Relaxed structures from a DFT study of Co on Ge's site at the 30° Shockley partial in Ge (Fd-3m)

They can include metastable forms and reference structures, such as a clean host or a free molecule. Learned potentials proposed many of the starting structures, and made any amorphous part.

The defect in the dipole's cell (CoGe575, charge +1, net moment 2 μB), relaxed in r2SCAN:
576
Lattice="21.4749 -19.7064 0.976 20.3655 19.7064 -0.8394 0 0 16.0607" pbc="T T T"
Ge 12.511 9.431 -0.342
Ge 28.772 10.248 -0.277
Ge 17.22 6.151 -0.167
Ge 26.497 6.957 -0.184
Ge 19.519 9.422 -0.155
Ge 26.471 9.41 -0.199
Ge 14.848 10.249 -0.222
Ge 21.84 10.235 -0.152
Ge 14.867 12.722 -0.204
Ge 24.162 13.513 -0.15
Ge 21.945 2.862 -0.052
Ge 17.277 3.69 -0.095
Ge 24.251 3.683 -0.075
Ge 24.189 6.14 -0.136
Ge 19.543 6.961 -0.137
Ge 21.846 12.696 -0.122
Ge 17.208 13.53 -0.134
Ge 17.263 15.994 -0.053
Ge 24.202 15.973 -0.08
Ge 19.607 16.809 -0.032
Ge 19.749 -0.414 0.088
Ge 15.198 0.408 0.074
Ge 22.051 0.404 0.068
Ge 12.933 -0.427 0.154
Ge 12.969 -2.899 0.287
Ge 26.899 -2.867 0.268
Ge 29.327 -6.95 0.42
Ge 31.677 -3.592 0.434
Ge 10.746 -6.302 0.461
Ge 31.655 -6.085 0.515
Ge 10.739 -3.894 0.458
Ge 8.409 -7.025 0.582
Ge 6.138 -2.894 0.696
Ge 33.994 -2.643 0.744
Ge 6.204 -0.407 0.871
Ge 3.945 0.43 0.974
Ge 41.28 -0.425 1.116
Ge 38.991 0.412 1.17
Ge 4.234 2.888 1.207
Ge 6.602 3.69 1.28
Co 34.278 -0.383 1.405
Ge 6.651 6.159 1.371
Ge 34.576 3.754 1.507
Ge 34.585 6.194 1.55
Ge 8.999 6.947 1.579
Ge 11.346 10.286 1.634
Ge 13.71 6.143 1.743
Ge 29.966 6.999 1.682
Ge 29.945 9.441 1.699
Ge 9.599 -0.651 1.79
Ge 11.434 2.815 1.752
Ge 32.299 2.895 1.756
Ge 13.754 3.676 1.83
Ge 27.672 6.147 1.811
Ge 16.037 6.967 1.824
Ge 16.022 9.433 1.798
Ge 18.352 10.244 1.847
Ge 25.311 10.225 1.816
Ge 25.31 12.678 1.839
Ge 18.457 2.866 1.937
Ge 25.426 2.864 1.932
Ge 20.772 3.681 1.943
Ge 27.725 3.69 1.872
Ge 20.71 6.14 1.88
Ge 23.025 6.954 1.871
Ge 22.999 9.411 1.854
Ge 18.364 12.708 1.875
Ge 20.692 13.521 1.892
Ge 23.068 16.807 1.948
Ge 25.566 0.406 2.027
Ge 20.745 15.981 1.97
Ge 16.287 -0.417 2.134
Ge 23.261 -0.416 2.064
Ge 30.159 -0.382 2.053
Ge 11.747 0.387 2.134
Ge 18.588 0.409 2.092
Ge 18.764 -16.82 2.2
Ge 21.083 -15.987 2.177
Ge 21.071 -3.688 2.21
Ge 16.422 -2.875 2.227
Ge 23.386 -2.873 2.214
Ge 21.141 -13.527 2.258
Ge 16.525 -12.692 2.314
Ge 23.466 -12.709 2.269
Ge 16.527 -10.24 2.339
Ge 23.485 -10.245 2.302
Ge 18.839 -9.421 2.299
Ge 25.813 -9.432 2.346
Ge 18.815 -6.964 2.283
Ge 25.803 -6.966 2.324
Ge 14.173 -6.166 2.35
Ge 21.129 -6.147 2.272
Ge 14.127 -3.71 2.293
Ge 28.096 -3.68 2.316
Ge 28.132 -6.146 2.402
Ge 9.58 -3.008 2.432
Ge 30.417 -2.82 2.375
Ge 30.495 -10.271 2.508
Ge 11.897 -9.465 2.462
Ge 11.881 -7.024 2.481
Ge 32.379 0.522 2.488
Ge 32.838 -6.931 2.557
Ge 7.252 -6.219 2.607
Ge 35.17 -6.092 2.741
Ge 7.275 -3.778 2.651
Ge 35.188 -3.59 2.77
Ge 7.578 0.379 2.797
Ge 37.572 -2.862 2.925
Ge 2.828 -0.426 2.974
Ge 0.543 0.418 3.036
Ge 37.792 -0.397 3.143
Ge 35.51 0.495 3.221
Ge 7.803 2.827 3.271
Ge 35.705 2.932 3.496
Ge 10.177 6.087 3.622
Ge 33.435 7.005 3.577
Ge 10.173 3.59 3.684
Ge 31.124 3.853 3.699
Ge 31.103 6.266 3.697
Ge 12.51 6.949 3.722
Ge 12.512 9.435 3.67
Ge 28.79 10.232 3.734
Ge 17.214 6.145 3.848
Ge 26.509 6.962 3.825
Ge 26.478 9.416 3.813
Ge 14.842 10.27 3.782
Ge 14.852 12.753 3.792
Ge 14.948 2.858 3.882
Ge 28.885 2.88 3.879
Ge 17.271 3.683 3.922
Ge 24.259 3.68 3.936
Ge 24.2 6.139 3.876
Ge 19.537 6.958 3.877
Ge 19.519 9.42 3.856
Ge 21.84 10.236 3.862
Ge 21.854 12.698 3.888
Ge 17.198 13.538 3.878
Ge 24.173 13.514 3.861
Ge 24.224 15.975 3.928
Ge 28.928 0.41 4.015
Ge 21.953 2.863 3.961
Ge 17.247 16.003 3.955
Ge 19.59 16.814 3.986
Ge 19.797 -0.411 4.089
Ge 26.655 -0.416 4.087
Ge 15.074 0.404 4.122
Ge 22.098 0.406 4.068
Ge 22.22 -16.816 4.179
Ge 17.645 -15.966 4.234
Ge 24.558 -15.986 4.196
Ge 17.595 -3.694 4.234
Ge 24.567 -3.692 4.246
Ge 19.899 -2.87 4.207
Ge 12.766 -0.453 4.231
Ge 17.677 -13.513 4.304
Ge 24.623 -13.523 4.281
Ge 19.991 -12.696 4.273
Ge 26.962 -12.712 4.343
Ge 19.999 -10.237 4.304
Ge 22.319 -9.424 4.305
Ge 15.346 -6.973 4.345
Ge 22.298 -6.963 4.289
Ge 17.652 -6.15 4.292
Ge 24.62 -6.153 4.315
Ge 12.97 -2.901 4.309
Ge 26.885 -2.866 4.284
Ge 13.068 -10.269 4.439
Ge 26.99 -10.24 4.368
Ge 15.368 -9.425 4.357
Ge 29.339 -6.941 4.437
Ge 29.329 -9.425 4.487
Ge 10.7 -6.175 4.484
Ge 31.675 -6.077 4.53
Ge 10.682 -3.711 4.489
Ge 31.689 -3.58 4.457
Ge 8.406 -7.025 4.598
Ge 6.183 -2.925 4.701
Ge 34.08 -2.816 4.839
Ge 6.401 -0.457 4.817
Ge 4.098 0.409 4.936
Ge 32.296 0.643 5.025
Ge 41.198 -0.419 5.153
Ge 38.899 0.425 5.22
Ge 4.257 2.878 5.209
Ge 34.457 -0.39 5.27
Ge 6.616 3.682 5.275
Ge 6.66 6.153 5.374
Ge 34.583 3.798 5.514
Ge 32.289 3 5.643
Ge 34.589 6.227 5.574
Ge 9.004 6.944 5.589
Ge 29.961 7.005 5.743
Ge 29.945 9.445 5.739
Ge 11.345 10.281 5.65
Ge 11.403 2.796 5.782
Ge 13.737 3.658 5.85
Ge 13.699 6.131 5.761
Ge 27.665 6.154 5.832
Ge 16.029 6.962 5.835
Ge 16.017 9.433 5.801
Ge 25.311 10.222 5.83
Ge 18.462 2.866 5.948
Ge 27.715 3.698 5.879
Ge 20.713 6.14 5.891
Ge 23.027 6.953 5.881
Ge 22.998 9.41 5.866
Ge 18.35 10.24 5.857
Ge 18.367 12.705 5.879
Ge 25.305 12.674 5.859
Ge 20.696 13.52 5.9
Ge 30.251 -0.366 5.973
Ge 25.419 2.866 5.956
Ge 20.775 3.682 5.955
Ge 20.753 15.982 5.973
Ge 23.079 16.809 5.952
Ge 16.325 -0.419 6.099
Ge 23.23 -0.416 6.112
Ge 18.616 0.41 6.074
Ge 25.524 0.408 6.089
Ge 18.75 -16.814 6.23
Ge 21.076 -15.986 6.2
Ge 21.068 -3.688 6.229
Ge 16.426 -2.876 6.233
Ge 23.382 -2.873 6.233
Ge 21.135 -13.524 6.276
Ge 16.534 -12.681 6.328
Ge 23.461 -12.703 6.287
Ge 23.485 -10.239 6.318
Ge 18.841 -9.417 6.317
Ge 18.814 -6.961 6.304
Ge 25.81 -6.958 6.339
Ge 21.128 -6.146 6.29
Ge 14.133 -3.713 6.313
Ge 28.107 -3.662 6.329
Ge 11.576 0.361 6.255
Ge 16.529 -10.231 6.357
Ge 25.815 -9.425 6.363
Ge 11.885 -7.028 6.445
Ge 14.178 -6.169 6.357
Ge 28.141 -6.133 6.414
Ge 30.44 -2.805 6.395
Ge 30.496 -10.275 6.522
Ge 11.898 -9.467 6.45
Ge 32.835 -6.939 6.58
Ge 7.246 -6.225 6.628
Ge 9.549 -3 6.579
Ge 7.253 -3.787 6.699
Ge 35.178 -6.142 6.788
Ge 35.213 -3.67 6.871
Ge 2.89 -0.422 6.923
Ge 7.394 0.415 6.918
Ge 37.578 -2.877 6.959
Ge 0.598 0.418 6.996
Ge 37.744 -0.41 7.236
Ge 9.531 -0.647 7.251
Ge 7.766 2.848 7.304
Ge 35.445 0.45 7.377
Ge 35.657 2.915 7.499
Ge 10.167 6.089 7.641
Ge 33.431 7.019 7.603
Ge 10.154 3.595 7.706
Ge 31.159 3.711 7.723
Ge 31.137 6.169 7.718
Ge 12.504 6.944 7.738
Ge 12.512 9.428 7.685
Ge 26.497 6.959 7.843
Ge 26.471 9.411 7.83
Ge 14.85 10.242 7.802
Ge 28.773 10.248 7.751
Ge 14.874 12.713 7.819
Ge 14.963 2.857 7.894
Ge 28.872 2.894 7.89
Ge 17.278 3.691 7.933
Ge 24.189 6.141 7.894
Ge 17.22 6.152 7.859
Ge 19.543 6.961 7.89
Ge 19.519 9.422 7.87
Ge 21.841 10.235 7.876
Ge 21.846 12.696 7.904
Ge 17.214 13.52 7.891
Ge 24.163 13.513 7.878
Ge 24.202 15.972 7.947
Ge 29.065 0.445 7.983
Ge 21.944 2.863 7.978
Ge 24.249 3.684 7.954
Ge 17.275 15.982 7.971
Ge 19.615 16.808 7.996
Ge 19.748 -0.413 8.118
Ge 26.761 -0.409 8.077
Ge 15.199 0.408 8.104
Ge 22.049 0.405 8.097
Ge 22.235 -16.817 8.186
Ge 24.571 -15.99 8.199
Ge 19.89 -2.87 8.223
Ge 12.934 -0.428 8.184
Ge 17.613 -15.981 8.258
Ge 17.664 -13.521 8.325
Ge 24.629 -13.527 8.289
Ge 19.982 -12.704 8.292
Ge 19.998 -10.243 8.32
Ge 22.318 -9.425 8.322
Ge 22.302 -6.963 8.304
Ge 17.641 -6.148 8.31
Ge 24.625 -6.149 8.33
Ge 17.586 -3.69 8.252
Ge 24.571 -3.686 8.259
Ge 12.969 -2.9 8.317
Ge 26.894 -2.864 8.298
Ge 26.968 -12.721 8.352
Ge 26.991 -10.247 8.381
Ge 15.363 -9.428 8.375
Ge 15.334 -6.975 8.365
Ge 13.05 -10.242 8.461
Ge 29.327 -9.43 8.501
Ge 29.331 -6.945 8.453
Ge 10.747 -6.304 8.493
Ge 10.739 -3.896 8.489
Ge 31.667 -3.591 8.49
Ge 8.409 -7.025 8.612
Ge 31.666 -6.087 8.551
Ge 6.139 -2.896 8.725
Ge 34.04 -2.83 8.888
Ge 6.203 -0.409 8.896
Ge 3.945 0.43 8.997
Ge 41.297 -0.426 9.137
Ge 39.014 0.417 9.198
Ge 4.234 2.887 9.236
Ge 6.601 3.689 9.309
Ge 34.269 -0.389 9.39
Ge 6.65 6.157 9.4
Ge 34.569 3.764 9.552
Ge 34.586 6.204 9.588
Ge 8.998 6.943 9.609
Ge 29.959 7.013 9.721
Ge 29.942 9.451 9.735
Ge 11.346 10.273 9.665
Ge 9.598 -0.652 9.819
Ge 11.434 2.813 9.781
Ge 32.264 2.994 9.773
Ge 13.71 6.14 9.772
Ge 27.667 6.155 9.844
Ge 16.025 9.426 9.825
Ge 25.311 10.226 9.846
Ge 13.754 3.674 9.86
Ge 27.715 3.699 9.905
Ge 20.71 6.141 9.91
Ge 16.038 6.962 9.851
Ge 23.025 6.954 9.901
Ge 22.998 9.412 9.883
Ge 18.354 10.238 9.874
Ge 18.369 12.7 9.903
Ge 25.309 12.678 9.869
Ge 20.695 13.517 9.921
Ge 18.457 2.868 9.967
Ge 25.42 2.868 9.965
Ge 20.772 3.682 9.974
Ge 20.75 15.978 10
Ge 23.072 16.806 9.978
Ge 23.253 -0.415 10.098
Ge 30.1 -0.393 10.07
Ge 18.588 0.411 10.124
Ge 25.553 0.41 10.063
Ge 18.766 -16.817 10.235
Ge 21.087 -15.988 10.207
Ge 21.069 -3.688 10.241
Ge 23.382 -2.872 10.244
Ge 16.287 -0.416 10.165
Ge 11.746 0.386 10.164
Ge 21.142 -13.527 10.288
Ge 16.528 -12.689 10.35
Ge 23.467 -12.709 10.299
Ge 23.485 -10.245 10.332
Ge 18.839 -9.421 10.33
Ge 18.815 -6.964 10.315
Ge 21.128 -6.147 10.302
Ge 14.127 -3.709 10.324
Ge 28.088 -3.678 10.349
Ge 16.422 -2.874 10.258
Ge 16.527 -10.238 10.372
Ge 25.813 -9.432 10.376
Ge 25.802 -6.966 10.354
Ge 14.173 -6.165 10.382
Ge 28.13 -6.145 10.434
Ge 30.41 -2.822 10.428
Ge 32.254 0.637 10.412
Ge 30.494 -10.277 10.539
Ge 11.897 -9.462 10.5
Ge 11.881 -7.022 10.516
Ge 9.579 -3.008 10.461
Ge 32.841 -6.948 10.594
Ge 7.253 -6.221 10.638
Ge 7.274 -3.779 10.681
Ge 35.19 -6.162 10.794
Ge 7.574 0.377 10.826
Ge 35.233 -3.696 10.877
Ge 37.605 -2.899 10.964
Ge 2.838 -0.427 11
Ge 0.555 0.415 11.063
Ge 37.898 -0.442 11.194
Ge 35.638 0.385 11.32
Ge 7.801 2.825 11.3
Ge 35.701 2.87 11.504
Ge 33.438 6.996 11.622
Ge 10.172 3.586 11.714
Ge 10.176 6.083 11.653
Ge 31.097 6.283 11.738
Ge 12.512 9.426 11.703
Ge 31.11 3.875 11.751
Ge 12.509 6.941 11.752
Ge 26.476 9.418 11.846
Ge 14.849 10.242 11.82
Ge 28.788 10.233 11.772
Ge 14.868 12.712 11.842
Ge 14.948 2.858 11.913
Ge 28.876 2.888 11.91
Ge 17.214 6.145 11.88
Ge 24.198 6.14 11.909
Ge 19.537 6.959 11.909
Ge 26.507 6.965 11.86
Ge 19.519 9.421 11.888
Ge 21.84 10.235 11.893
Ge 21.854 12.697 11.92
Ge 17.208 13.516 11.913
Ge 24.173 13.514 11.893
Ge 21.952 2.865 11.994
Ge 17.271 3.683 11.953
Ge 24.258 3.682 11.971
Ge 17.263 15.976 12.003
Ge 24.224 15.975 11.96
Ge 19.6 16.805 12.019
Ge 19.796 -0.41 12.123
Ge 26.651 -0.414 12.12
Ge 22.097 0.407 12.104
Ge 28.921 0.417 12.053
Ge 22.222 -16.818 12.21
Ge 24.559 -15.988 12.227
Ge 19.898 -2.869 12.238
Ge 15.074 0.405 12.152
Ge 17.635 -15.988 12.268
Ge 17.673 -13.528 12.337
Ge 24.623 -13.525 12.311
Ge 19.987 -12.706 12.304
Ge 19.996 -10.244 12.335
Ge 22.316 -9.428 12.336
Ge 22.295 -6.967 12.319
Ge 17.652 -6.15 12.323
Ge 24.617 -6.155 12.345
Ge 17.594 -3.694 12.265
Ge 24.56 -3.694 12.275
Ge 12.969 -2.901 12.34
Ge 26.875 -2.865 12.315
Ge 12.765 -0.452 12.262
Ge 26.961 -12.714 12.373
Ge 26.989 -10.243 12.398
Ge 15.369 -9.425 12.39
Ge 15.345 -6.973 12.377
Ge 13.071 -10.274 12.476
Ge 29.327 -9.43 12.517
Ge 29.337 -6.947 12.467
Ge 10.698 -6.172 12.517
Ge 10.68 -3.709 12.521
Ge 31.69 -3.597 12.497
Ge 8.404 -7.023 12.633
Ge 31.673 -6.091 12.562
Ge 6.183 -2.925 12.732
Ge 6.401 -0.457 12.849
Ge 34.082 -2.851 12.881
Ge 4.097 0.407 12.969
Ge 32.345 0.614 12.985
Ge 41.236 -0.429 13.19
Ge 4.257 2.877 13.241
Ge 34.496 -0.434 13.33
Ge 38.954 0.411 13.26
Ge 6.616 3.68 13.306
Ge 6.659 6.151 13.405
Ge 34.604 3.735 13.554
Ge 34.6 6.182 13.604
Ge 9.003 6.941 13.619
Ge 32.3 2.968 13.657
Ge 11.344 10.274 13.681
Ge 11.403 2.796 13.813
Ge 13.698 6.13 13.794
Ge 29.963 7 13.789
Ge 16.02 9.425 13.843
Ge 29.945 9.442 13.776
Ge 13.736 3.657 13.881
Ge 27.718 3.698 13.917
Ge 20.712 6.141 13.923
Ge 27.665 6.154 13.866
Ge 16.03 6.957 13.871
Ge 23.026 6.954 13.913
Ge 22.997 9.411 13.898
Ge 18.352 10.237 13.893
Ge 25.309 10.223 13.863
Ge 18.37 12.701 13.922
Ge 25.304 12.674 13.892
Ge 20.697 13.517 13.934
Ge 30.283 -0.374 13.977
Ge 18.462 2.867 13.98
Ge 25.422 2.866 13.989
Ge 20.774 3.683 13.987
Ge 20.756 15.979 14.011
Ge 23.08 16.808 13.985
Ge 16.323 -0.418 14.131
Ge 23.236 -0.416 14.146
Ge 18.614 0.411 14.106
Ge 25.532 0.408 14.128
Ge 21.076 -15.988 14.23
Ge 18.754 -16.822 14.262
Ge 21.136 -13.527 14.307
Ge 23.461 -12.705 14.318
Ge 23.484 -10.241 14.348
Ge 18.839 -9.422 14.348
Ge 18.813 -6.965 14.335
Ge 21.126 -6.148 14.321
Ge 14.133 -3.713 14.344
Ge 21.067 -3.689 14.259
Ge 16.426 -2.876 14.264
Ge 23.38 -2.873 14.264
Ge 11.575 0.361 14.286
Ge 16.533 -12.692 14.36
Ge 16.528 -10.24 14.387
Ge 25.814 -9.427 14.393
Ge 25.808 -6.96 14.367
Ge 14.178 -6.168 14.389
Ge 28.138 -6.136 14.442
Ge 28.099 -3.665 14.352
Ge 30.431 -2.815 14.424
Ge 11.897 -9.466 14.482
Ge 11.884 -7.028 14.475
Ge 30.494 -10.279 14.553
Ge 32.833 -6.947 14.614
Ge 9.547 -2.998 14.61
Ge 7.244 -6.223 14.661
Ge 7.252 -3.785 14.732
Ge 35.179 -6.16 14.815
Ge 35.2 -3.698 14.922
Ge 37.573 -2.891 14.983
Ge 2.894 -0.423 14.963
Ge 0.604 0.415 15.041
Ge 7.392 0.416 14.951
Ge 37.759 -0.422 15.239
Ge 9.53 -0.645 15.283
Ge 7.766 2.849 15.335
Ge 35.436 0.298 15.527
Ge 35.659 2.812 15.542
Ge 33.438 7.004 15.624
Ge 10.154 3.596 15.737
Ge 10.167 6.09 15.673
Ge 31.152 6.133 15.75
Ge 31.191 3.66 15.768
Ge 12.504 6.946 15.77
Ge 14.962 2.857 15.925
Ge 28.887 2.884 15.919
Ge 29.113 0.437 16.016
Ge 26.793 -0.411 16.106
Ge 22.234 -16.818 16.218
Ge 24.57 -15.992 16.231
Ge 17.596 -16.002 16.288
Ge 24.629 -13.528 16.32
Ge 19.978 -12.711 16.322
Ge 22.302 -6.964 16.334
Ge 17.641 -6.149 16.34
Ge 17.586 -3.691 16.282
Ge 24.574 -3.686 16.289
Ge 19.891 -2.871 16.254
Ge 17.66 -13.539 16.355
Ge 26.967 -12.724 16.383
Ge 26.989 -10.251 16.411
Ge 19.996 -10.248 16.351
Ge 15.362 -9.431 16.404
Ge 22.316 -9.427 16.352
Ge 15.334 -6.978 16.394
Ge 24.626 -6.149 16.36
Ge 13.052 -10.253 16.484
Ge 29.324 -9.434 16.53
